Relaxed surfaces of Co10Al12Li7Sr (Amm2)

Miller indices refer to the conventional cell with roughly a = 4.0 Å, b = 4.0 Å, c = 54.6 Å. A slab's termination, or an adsorbate's site, needn't be the most stable one. Unless it was free, the lattice is the bulk crystal's, which may come from another functional.

A (001) slab (12 Al, 10 Co, 7 Li and 1 Sr atoms, net moment 1.6 μB), relaxed in r2SCAN with the first 20 atoms held:
30
Lattice="4.0401 0 0 0 4.039 0 0 0 39.5273" pbc="T T F"
Al 2.02 0 12.403
Al 0 2.019 12.397
Co 0 0 13.812
Co 2.02 2.019 13.812
Al 2.02 0 15.213
Al 0 2.019 15.213
Co 0 0 16.61
Co 2.02 2.019 16.61
Al 2.02 0 18.006
Al 0 2.019 18.006
Co 0 0 19.407
Co 2.02 2.019 19.408
Al 2.02 0 20.819
Al 0 2.019 20.819
Co 0 0 22.233
Co 2.02 2.019 22.234
Al 2.02 0 23.599
Al 0 2.019 23.599
Li 0 0 25.519
Li 2.02 2.019 25.477
Li 0 0 7.676
Li 2.02 2.019 7.677
Al 2.02 0 9.59
Al 0 2.019 9.589
Co 0 0 10.999
Co 2.02 2.019 10.999
Li 2.02 0 27.732
Li 0 2.019 27.731
Li 0 0 29.775
Sr 2.02 2.019 31.668

A (117) slab (48 Al, 40 Co, 28 Li and 4 Sr atoms, net moment 14.9 μB), relaxed in r2SCAN with the first 46 atoms held:
120
Lattice="5.7128 0 0 1.4253 28.964 0 0 0 25.7778" pbc="T T F"
Al 1.433 13.529 11.243
Al 4.289 13.56 11.254
Co 2.861 17.975 11.356
Co 5.717 17.976 11.356
Li 1.434 5.981 11.51
Al 1.432 22.405 11.463
Al 4.288 22.405 11.463
Co 2.86 26.866 11.582
Co 5.716 26.865 11.582
Li 2.861 11.253 11.927
Li 5.718 11.253 11.927
Li 2.862 3.552 12.138
Li 5.719 3.552 12.138
Sr 4.29 7.892 12.213
Al 1.433 16.155 12.208
Al 4.289 16.16 12.21
Co 2.861 20.601 12.322
Co 5.717 20.601 12.322
Al 1.432 25.045 12.434
Al 4.288 25.045 12.434
Li 1.434 0.946 12.702
Li 4.291 0.985 12.716
Co 2.861 14.338 13.062
Co 5.718 14.338 13.062
Al 1.433 18.797 13.18
Al 4.289 18.798 13.18
Co 2.861 23.227 13.287
Co 5.717 23.228 13.288
Al 1.432 27.654 13.394
Al 4.288 27.654 13.394
Al 4.29 12.544 13.923
Al 1.434 12.574 13.935
Co 2.861 16.99 14.037
Co 5.718 16.989 14.037
Al 1.433 21.419 14.144
Al 4.289 21.419 14.144
Li 4.291 4.996 14.191
Co 2.861 25.879 14.263
Co 5.717 25.88 14.263
Li 2.862 10.267 14.608
Li 5.719 10.268 14.608
Li 2.863 2.566 14.819
Li 5.719 2.566 14.819
Sr 1.434 6.906 14.893
Al 1.434 15.174 14.891
Al 4.29 15.169 14.889
Li 4.299 2.888 7.367
Co 2.859 16.697 7.67
Co 5.719 16.697 7.671
Al 1.433 20.633 7.947
Al 4.288 20.644 7.941
Co 2.862 25.379 7.921
Co 5.714 25.369 7.925
Al 2.872 0.481 7.976
Al 5.709 0.471 7.974
Al 1.433 14.762 8.404
Al 4.289 14.758 8.408
Co 2.871 18.887 8.678
Co 5.706 18.885 8.677
Al 1.434 23.457 8.706
Al 4.287 23.457 8.707
Co 5.712 27.709 8.84
Co 2.864 27.755 8.847
Li 1.447 4.385 8.874
Li 2.866 12.403 9.164
Li 5.713 12.402 9.166
Sr 1.434 8.766 9.295
Al 1.433 17.147 9.614
Al 4.288 17.14 9.615
Co 2.86 21.628 9.598
Co 5.717 21.629 9.596
Al 1.437 25.988 9.809
Al 4.282 25.986 9.811
Li 1.433 1.894 9.901
Li 4.29 2.015 9.949
Li 4.3 5.286 9.869
Co 2.858 15.306 10.369
Co 5.72 15.306 10.368
Al 1.432 19.782 10.5
Al 4.289 19.784 10.503
Co 2.86 24.185 10.626
Co 5.717 24.186 10.625
Al 1.423 28.603 10.628
Al 4.296 28.605 10.631
Co 2.863 19.623 14.989
Co 5.715 19.626 14.991
Al 1.432 24.049 15.102
Al 4.29 24.049 15.102
Li 4.292 0.037 15.398
Li 2.86 28.905 15.406
Co 2.866 13.329 15.806
Co 5.714 13.329 15.808
Al 1.433 17.847 15.767
Al 4.29 17.825 15.779
Co 2.861 22.165 16
Co 5.717 22.17 16.001
Al 1.417 26.669 16.114
Al 4.304 26.669 16.114
Al 1.434 11.549 16.615
Al 4.29 11.579 16.679
Co 2.821 16.132 16.723
Co 5.758 16.133 16.722
Al 4.288 20.347 16.886
Al 1.433 20.351 16.886
Co 2.861 24.897 16.946
Co 5.717 24.863 16.955
Li 2.895 9.202 17.274
Li 5.685 9.202 17.275
Al 4.289 14.388 17.444
Li 1.435 1.955 17.53
Al 1.434 14.337 17.462
Sr 4.291 4.823 17.563
Co 2.854 18.356 17.689
Co 5.725 18.356 17.69
Al 1.44 23.12 17.653
Al 4.281 23.119 17.653
Li 2.861 27.944 18.047
Li 5.717 28.483 17.98
Li 1.418 25.623 18.886
Li 4.303 25.623 18.886

A (102) slab (36 Al, 30 Co, 21 Li and 3 Sr atoms, net moment 5.4 μB), relaxed in r2SCAN with the first 36 atoms held:
90
Lattice="4.0401 0 0 2.0201 27.4823 0 0 0 28.3313" pbc="T T F"
Co 4.04 4.692 11.834
Al 2.02 6.042 12.034
Al 2.02 19.412 11.979
Co 4.04 20.752 12.178
Li 4.04 7.9 12.31
Al 2.02 22.153 12.386
Li 2.02 10.126 12.641
Co 4.04 23.546 12.593
Al 2.02 24.933 12.799
Co 4.04 26.314 13.005
Al 4.04 0.213 13.21
Sr 4.04 14.181 13.243
Co 2.02 1.599 13.416
Al 4.04 2.995 13.623
Li 2.02 17.204 13.693
Co 2.02 4.394 13.831
Al 4.04 5.745 14.032
Al 4.04 19.084 13.972
Co 2.02 20.455 14.176
Li 2.02 7.644 14.314
Al 4.04 21.851 14.383
Li 4.04 9.83 14.639
Co 2.02 23.25 14.591
Al 4.04 24.635 14.797
Li 2.02 11.871 14.942
Co 2.02 26.017 15.002
Al 4.04 27.398 15.207
Co 4.04 1.303 15.413
Al 2.02 2.698 15.621
Li 4.04 16.907 15.69
Co 4.04 4.098 15.829
Al 2.02 5.448 16.029
Al 2.02 18.819 15.974
Co 4.04 20.158 16.173
Li 4.04 7.306 16.305
Al 2.02 21.559 16.381
Li 4.04 18.468 7.278
Al 2.02 20.159 7.935
Co 4.04 21.431 8.218
Al 2.02 22.818 8.393
Co 4.04 24.162 8.637
Al 2.02 25.549 8.795
Co 4.04 26.916 9.032
Sr 4.04 15.042 9.066
Al 4.04 0.814 9.202
Co 2.02 2.19 9.45
Al 4.04 3.561 9.604
Li 2.02 17.903 9.564
Co 2.02 4.946 9.869
Li 2.02 8.035 9.912
Al 4.04 19.729 9.93
Al 4.04 6.261 9.972
Co 2.02 21.065 10.218
Li 4.04 10.299 10.268
Al 4.04 22.472 10.398
Co 2.02 23.85 10.649
Li 2.02 12.502 10.78
Al 4.04 25.243 10.796
Co 2.02 26.612 11.052
Al 2.02 0.516 11.203
Co 4.04 1.892 11.467
Al 2.02 3.285 11.625
Li 4.04 17.532 11.668
Co 4.04 22.955 16.539
Al 2.02 24.331 16.803
Li 2.02 9.796 16.981
Co 4.04 25.718 16.953
Al 2.02 27.085 17.209
Co 2.02 0.995 17.355
Sr 4.04 13.291 17.472
Al 4.04 2.374 17.608
Co 2.02 3.781 17.788
Al 4.04 18.579 18.014
Al 4.04 5.113 18.087
Li 2.02 16.757 18.119
Co 2.02 19.9 18.144
Al 4.04 21.284 18.402
Li 2.02 6.956 18.482
Co 2.02 22.657 18.558
Al 4.04 24.032 18.802
Co 2.02 25.412 18.974
Li 4.04 8.98 19.059
Al 4.04 26.775 19.211
Co 4.04 0.677 19.366
Al 2.02 2.016 19.611
Co 4.04 3.397 19.784
Li 2.02 11.176 19.89
Al 2.02 4.657 20.085
Li 4.04 6.174 20.794
Li 2.02 8.322 21.208

A (011) slab (36 Al, 30 Co, 21 Li and 3 Sr atoms, net moment 5 μB), relaxed in r2SCAN with the first 30 atoms held:
90
Lattice="4.039 0 0 0 27.2588 0 0 0 27.1098" pbc="T T F"
Li 2.019 9.465 11.729
Al 0 7.538 11.872
Co 2.019 6.187 11.973
Al 0 4.775 12.078
Co 2.019 3.37 12.182
Al 0 1.972 12.286
Co 2.019 0.58 12.389
Al 0 26.446 12.493
Co 2.019 25.048 12.597
Al 0 23.641 12.701
Co 2.019 22.229 12.806
Al 0 20.869 12.907
Li 2.019 18.996 13.046
Li 0 16.75 13.213
Sr 2.019 12.663 13.517
Li 0 9.615 13.744
Al 2.019 7.72 13.884
Co 0 6.337 13.987
Al 2.019 4.93 14.092
Co 0 3.52 14.196
Al 2.019 2.123 14.3
Co 0 0.73 14.404
Al 2.019 26.596 14.507
Co 0 25.198 14.611
Al 2.019 23.791 14.716
Co 0 22.38 14.821
Al 2.019 21.018 14.922
Li 0 19.103 15.064
Li 2.019 16.9 15.228
Li 0 14.842 15.381
Li 2.019 8.882 7.302
Al 0 7.134 7.818
Al 0 4.43 8.048
Co 2.019 5.829 7.992
Al 0 1.669 8.246
Co 2.019 3.064 8.189
Co 2.019 0.287 8.382
Li 2.019 18.929 8.484
Al 0 26.16 8.451
Co 2.019 24.774 8.604
Li 0 16.137 8.687
Al 0 23.407 8.66
Al 0 20.714 8.792
Co 2.019 22.02 8.805
Sr 2.019 12.426 9.199
Li 0 9.331 9.609
Al 2.019 7.397 9.823
Co 0 6.022 10.006
Al 2.019 4.611 10.073
Co 0 3.218 10.221
Al 2.019 1.819 10.264
Co 0 0.436 10.42
Al 2.019 26.304 10.471
Co 0 24.913 10.635
Al 2.019 23.513 10.692
Li 0 18.801 10.833
Al 2.019 20.725 10.838
Co 0 22.099 10.829
Li 2.019 16.724 10.87
Li 0 14.558 11.253
Al 0 7.829 15.944
Li 2.019 9.834 15.931
Co 2.019 6.464 15.958
Al 0 5.054 16.104
Co 2.019 3.656 16.157
Al 0 2.267 16.324
Co 2.019 0.875 16.372
Al 0 26.752 16.53
Co 2.019 25.352 16.572
Al 0 23.963 16.722
Co 2.019 22.545 16.791
Al 0 21.197 16.972
Li 2.019 19.274 17.226
Li 0 16.843 17.612
Sr 2.019 13.257 17.815
Co 0 6.564 17.987
Al 2.019 7.882 17.966
Al 2.019 5.174 18.13
Co 0 3.801 18.192
Al 2.019 2.414 18.34
Li 0 9.671 18.307
Co 0 1.026 18.413
Al 2.019 26.905 18.548
Co 0 25.509 18.604
Al 2.019 24.148 18.747
Co 0 22.75 18.804
Al 2.019 21.459 19.001
Li 0 19.782 19.535
Li 2.019 17.515 19.731
Li 0 15.209 20.315

A (100) slab (36 Al, 30 Co, 21 Li and 3 Sr atoms, net moment 5.3 μB), relaxed in r2SCAN with the first 30 atoms held:
90
Lattice="4.0401 0 0 2.0201 27.1839 0 0 0 25.4975" pbc="T T F"
Co 4.04 0.019 11.739
Al 2.02 1.415 11.739
Co 4.04 2.817 11.739
Al 2.02 4.228 11.739
Co 4.04 5.644 11.739
Al 2.02 7.009 11.739
Li 4.04 8.886 11.739
Li 2.02 11.138 11.739
Sr 4.04 15.237 11.739
Li 2.02 18.293 11.739
Al 4.04 20.193 11.739
Co 2.02 21.58 11.739
Al 4.04 22.991 11.739
Co 2.02 24.405 11.739
Al 4.04 25.806 11.739
Co 2.02 0.019 13.758
Al 4.04 1.416 13.758
Co 2.02 2.817 13.758
Al 4.04 4.228 13.758
Co 2.02 5.643 13.758
Al 4.04 7.008 13.758
Li 2.02 8.929 13.758
Li 4.04 11.138 13.758
Li 2.02 13.201 13.758
Li 4.04 18.293 13.758
Al 2.02 20.226 13.758
Co 4.04 21.58 13.758
Al 2.02 22.996 13.758
Co 4.04 24.405 13.758
Al 2.02 25.807 13.758
Li 4.04 8.622 7.183
Li 2.02 11.41 7.202
Li 2.02 18.58 7.202
Sr 4.04 15.086 7.535
Al 2.02 6.86 7.623
Co 4.04 0.018 7.719
Al 2.02 1.404 7.688
Co 4.04 2.797 7.734
Al 2.02 4.164 7.691
Co 4.04 5.559 7.73
Al 4.04 20.344 7.651
Co 2.02 21.65 7.731
Al 4.04 23.048 7.694
Co 2.02 24.42 7.731
Al 4.04 25.815 7.689
Li 4.04 10.986 9.405
Li 2.02 8.916 9.525
Li 4.04 18.264 9.556
Al 4.04 1.41 9.711
Al 4.04 4.208 9.723
Al 4.04 6.999 9.663
Li 2.02 13.133 9.68
Al 2.02 20.239 9.678
Al 2.02 23.016 9.723
Al 2.02 25.812 9.71
Co 2.02 0.019 9.766
Co 2.02 2.809 9.773
Co 2.02 5.629 9.758
Co 4.04 21.6 9.764
Co 4.04 24.415 9.774
Co 4.04 0.017 15.733
Co 4.04 2.806 15.726
Co 4.04 5.622 15.735
Co 2.02 21.596 15.732
Co 2.02 24.41 15.726
Al 2.02 1.407 15.788
Al 2.02 4.204 15.773
Al 2.02 6.984 15.817
Al 4.04 20.207 15.812
Al 4.04 23.008 15.772
Al 4.04 25.809 15.788
Li 4.04 8.941 15.935
Li 2.02 18.238 15.874
Sr 4.04 14.996 16.109
Li 2.02 11.41 16.159
Co 2.02 0.015 17.779
Al 4.04 1.404 17.811
Co 2.02 2.801 17.764
Al 4.04 4.172 17.805
Co 2.02 5.572 17.759
Al 2.02 20.317 17.828
Co 4.04 21.634 17.757
Al 2.02 23.036 17.802
Co 4.04 24.412 17.764
Al 2.02 25.809 17.809
Al 4.04 6.877 17.856
Li 4.04 18.513 18.222
Li 2.02 8.609 18.262
Li 4.04 10.966 18.308
Li 2.02 13.319 18.799
